Relaxed surfaces of CdCuGaS3 (C2221)

Miller indices refer to the conventional cell with roughly a = 16.4 Å, b = 5.5 Å, c = 5.5 Å. A slab's termination, or an adsorbate's site, needn't be the most stable one. Unless it was free, the lattice is the bulk crystal's, which may come from another functional.

A (201) slab (6 Cd, 6 Cu, 6 Ga and 18 S atoms), relaxed in r2SCAN+rVV10 with the first 12 atoms held:
36
Lattice="5.4595 0 0 -2.7298 9.8943 0 0 0 27.5153" pbc="T T F"
S 1.382 3.362 11.724
Cd 2.73 5.482 11.92
S 1.348 7.555 12.218
Ga 2.73 9.328 12.641
S 4.096 1.237 13.079
Ga 0 3.041 13.518
S 4.078 4.813 13.941
Cd 0 6.887 14.239
S -1.348 9.007 14.435
Cu 2.73 0.927 14.902
S 1.364 2.721 15.347
Cu 2.73 4.516 15.791
S 1.057 0.361 6.956
S 1.471 4.549 7.609
Cd 2.403 2.184 7.721
S 1.288 8.17 8.472
Ga 2.41 6.286 8.601
Ga 0.028 0.019 8.863
S 4.106 1.807 9.463
Cd 0.026 3.864 9.61
S -1.277 6.037 9.924
Cu 0.027 7.914 10.363
S -1.395 9.65 10.793
Cu 2.713 1.536 11.263
S 1.404 6.334 16.223
Cd 2.757 8.417 16.478
S 4.141 0.644 16.718
Ga 0.021 2.457 17.226
S 4.1 4.259 17.6
Ga 0.126 5.981 18.109
S -1.152 7.902 18.44
Cd 2.49 0.34 18.499
Cu 2.363 4.079 18.966
S 1.112 2.186 19.183
Cu 2.721 6.897 19.427
S 1.157 5.637 20.063
